Relaxed point defects in Y6Cu16Zn7 (Fm-3m)

Each is one defect in a periodic cell, named by the atoms that it adds and removes. Nearby atoms may have rearranged, and its site needn't be the most stable one. Unless it was free, the lattice is the bulk crystal's, which may come from another functional.

One interstitial H atom (Cu32HY12Zn14), relaxed in r2SCAN with the lattice free:
59
Lattice="-6.0967 0 6.0967 6.0967 0 6.0967 0 12.2133 0" pbc="T T T"
Cu -1.476 4.602 1.483
Cu -1.476 7.635 1.483
Cu -2.111 2.134 2.118
Cu -2.111 10.103 2.118
Y 0.013 0.012 2.605
Zn -3.035 0.012 3.041
Zn 0.013 3.056 3.037
Zn -3.035 6.118 3.041
Zn 0.013 9.181 3.037
Y 0.013 6.118 3.45
Cu -3.959 2.134 3.965
Cu -2.111 3.99 3.966
Cu 2.137 3.99 3.966
Cu -2.111 8.247 3.966
Cu 2.137 8.247 3.966
Cu -3.959 10.103 3.965
Cu -1.484 1.504 4.593
Cu 1.51 1.504 4.593
Cu -4.594 4.602 4.6
Cu -4.594 7.635 4.6
Cu -1.484 10.733 4.593
Cu 1.51 10.733 4.593
H -6.084 0.012 6.09
Y -3.472 0.012 6.09
Zn 0.013 0.012 6.09
Y 3.498 0.012 6.09
Y -6.084 2.611 6.09
Zn -3.039 3.056 6.09
Zn 3.066 3.056 6.09
Y 0.013 3.477 6.09
Zn -6.084 6.118 6.09
Y -2.627 6.118 6.09
Y 2.653 6.118 6.09
Y 0.013 8.76 6.09
Zn -3.039 9.181 6.09
Zn 3.066 9.181 6.09
Y -6.084 9.626 6.09
Cu -1.484 1.504 7.587
Cu 1.51 1.504 7.587
Cu -4.594 4.602 7.579
Cu -4.594 7.635 7.579
Cu -1.484 10.733 7.587
Cu 1.51 10.733 7.587
Cu -3.959 2.134 8.214
Cu -2.111 3.99 8.214
Cu 2.137 3.99 8.214
Cu -2.111 8.247 8.214
Cu 2.137 8.247 8.214
Cu -3.959 10.103 8.214
Y 0.013 6.118 8.73
Zn -3.035 0.012 9.138
Zn 0.013 3.056 9.142
Zn -3.035 6.118 9.138
Zn 0.013 9.181 9.142
Y 0.013 0.012 9.575
Cu -2.111 2.134 10.062
Cu -2.111 10.103 10.062
Cu -1.476 4.602 10.697
Cu -1.476 7.635 10.697
